Relaxed surfaces of RhOs3Te8 (R-3)

Miller indices refer to the conventional cell with roughly a = 9.1 Å, c = 11.2 Å. A slab's termination, or an adsorbate's site, needn't be the most stable one. Unless it was free, the lattice is the bulk crystal's, which may come from another functional.

A (10-11) slab (6 Os, 2 Rh and 16 Te atoms), relaxed in RPBE with the first 12 atoms held:
24
Lattice="6.5224 0 0 -0.0178 6.5224 0 0 0 25.8697" pbc="T T F"
Te 2.335 0.961 5.928
Te 0.871 4.215 5.952
Rh 0.031 0.014 6.93
Os 3.146 3.258 6.943
Te 5.625 2.473 7.563
Te 4.031 5.722 7.558
Te 2.385 2.391 9.217
Te 0.812 5.637 9.241
Os 6.487 3.234 10.062
Os 3.217 6.496 10.062
Te 5.639 0.832 10.883
Te 4.066 4.078 10.907
Te 2.4 0.815 12.465
Te 0.81 4.047 12.478
Os 3.221 3.225 13.346
Rh 6.456 6.483 13.347
Te 5.618 2.402 14.146
Te 4.019 5.641 14.164
Te 2.356 2.395 15.828
Te 0.783 5.641 15.893
Os 6.39 3.203 16.432
Os 3.257 6.457 16.443
Te 5.564 0.903 17.42
Te 4.097 4.152 17.433

A (10-11) slab with H added as an adsorbate (1 H, 6 Os, 2 Rh and 16 Te atoms), relaxed in RPBE with the first 12 atoms held:
25
Lattice="6.5224 0 0 -0.0178 6.5224 0 0 0 25.8697" pbc="T T F"
Te 5.575 0.899 5.937
Te 4.099 4.15 5.924
Os 6.395 3.206 6.922
Os 3.264 6.456 6.916
Te 2.361 2.396 7.538
Te 0.791 5.642 7.473
Te 5.617 2.402 9.195
Te 4.029 5.633 9.186
Os 3.217 3.226 10.047
Rh 6.469 6.487 10.047
Te 2.405 0.818 10.907
Te 0.816 4.049 10.898
Te 5.653 0.833 12.513
Te 4.054 4.068 12.488
Os 6.498 3.237 13.312
Os 3.217 6.51 13.319
Te 2.397 2.416 14.138
Te 0.83 5.632 14.097
Te 5.697 2.517 15.849
Te 4.069 5.743 15.793
Rh 0.111 0.026 16.398
Os 3.24 3.307 16.531
Te 0.949 4.249 17.389
Te 2.449 0.963 17.464
H 3.836 3.687 18.018

A (10-11) slab with H added as an adsorbate (1 H, 6 Os, 2 Rh and 16 Te atoms), relaxed in RPBE with the first 12 atoms held:
25
Lattice="6.5224 0 0 -0.0178 6.5224 0 0 0 25.8697" pbc="T T F"
Te 2.335 0.961 5.928
Te 0.871 4.215 5.952
Rh 0.031 0.014 6.93
Os 3.146 3.258 6.943
Te 5.625 2.473 7.563
Te 4.031 5.722 7.558
Te 2.385 2.391 9.217
Te 0.812 5.637 9.241
Os 6.487 3.234 10.062
Os 3.217 6.496 10.062
Te 5.639 0.832 10.883
Te 4.066 4.078 10.907
Te 2.425 0.793 12.495
Te 0.804 4.035 12.494
Os 3.22 3.23 13.322
Rh 6.458 6.475 13.331
Te 5.6 2.395 14.15
Te 4.025 5.64 14.179
Te 2.338 2.421 15.831
Te 0.736 5.682 15.923
Os 6.332 3.221 16.416
Os 3.193 6.507 16.536
Te 5.523 0.927 17.427
Te 4.01 4.152 17.487
H 2.608 0.315 18.037

A (10-11) slab with O added as an adsorbate (1 O, 6 Os, 2 Rh and 16 Te atoms), relaxed in RPBE with the first 12 atoms held:
25
Lattice="6.5224 0 0 -0.0178 6.5224 0 0 0 25.8697" pbc="T T F"
Te 5.575 0.899 5.937
Te 4.099 4.15 5.924
Os 6.395 3.206 6.922
Os 3.264 6.456 6.916
Te 2.361 2.396 7.538
Te 0.791 5.642 7.473
Te 5.617 2.402 9.195
Te 4.029 5.633 9.186
Os 3.217 3.226 10.047
Rh 6.469 6.487 10.047
Te 2.405 0.818 10.907
Te 0.816 4.049 10.898
Te 5.656 0.821 12.489
Te 4.054 4.068 12.486
Os 6.489 3.231 13.311
Os 3.223 6.5 13.325
Te 0.816 5.632 14.079
Te 2.392 2.409 14.18
Te 5.717 2.457 15.762
Te 4.069 5.807 15.767
Rh 0.078 0.023 16.396
Os 3.255 3.322 16.79
Te 2.301 0.93 17.496
Te 0.814 4.24 17.488
O 4.128 3.759 18.273

A (10-11) slab with O added as an adsorbate (1 O, 6 Os, 2 Rh and 16 Te atoms), relaxed in RPBE with the first 12 atoms held:
25
Lattice="6.5224 0 0 -0.0178 6.5224 0 0 0 25.8697" pbc="T T F"
Te 2.335 0.961 5.928
Te 0.871 4.215 5.952
Rh 0.031 0.014 6.93
Os 3.146 3.258 6.943
Te 5.625 2.473 7.563
Te 4.031 5.722 7.558
Te 2.385 2.391 9.217
Te 0.812 5.637 9.241
Os 6.487 3.234 10.062
Os 3.217 6.496 10.062
Te 5.639 0.832 10.883
Te 4.066 4.078 10.907
Te 2.42 0.803 12.483
Te 0.8 4.038 12.469
Os 3.212 3.229 13.34
Rh 6.457 6.478 13.324
Te 5.607 2.387 14.125
Te 4.009 5.653 14.227
Te 2.333 2.483 15.782
Te 0.699 5.639 15.817
Os 6.369 3.21 16.412
Os 3.188 -0.001 16.786
Te 5.65 0.927 17.513
Te 4.145 4.115 17.504
O 2.344 0.401 18.296

A (10-11) slab (6 Os, 2 Rh and 16 Te atoms), relaxed in RPBE with the first 12 atoms held:
24
Lattice="6.5224 0 0 -0.0178 6.5224 0 0 0 25.8697" pbc="T T F"
Te 5.575 0.899 5.937
Te 4.099 4.15 5.924
Os 6.395 3.206 6.922
Os 3.264 6.456 6.916
Te 2.361 2.396 7.538
Te 0.791 5.642 7.473
Te 5.617 2.402 9.195
Te 4.029 5.633 9.186
Os 3.217 3.226 10.047
Rh 6.469 6.487 10.047
Te 2.405 0.818 10.907
Te 0.816 4.049 10.898
Te 5.651 0.833 12.499
Te 4.065 4.082 12.468
Os 6.492 3.242 13.325
Os 3.217 6.505 13.328
Te 2.382 2.401 14.122
Te 0.809 5.645 14.102
Te 5.622 2.479 15.81
Te 4.03 5.728 15.813
Rh 0.031 0.018 16.425
Os 3.141 3.263 16.41
Te 2.329 0.97 17.429
Te 0.875 4.229 17.408
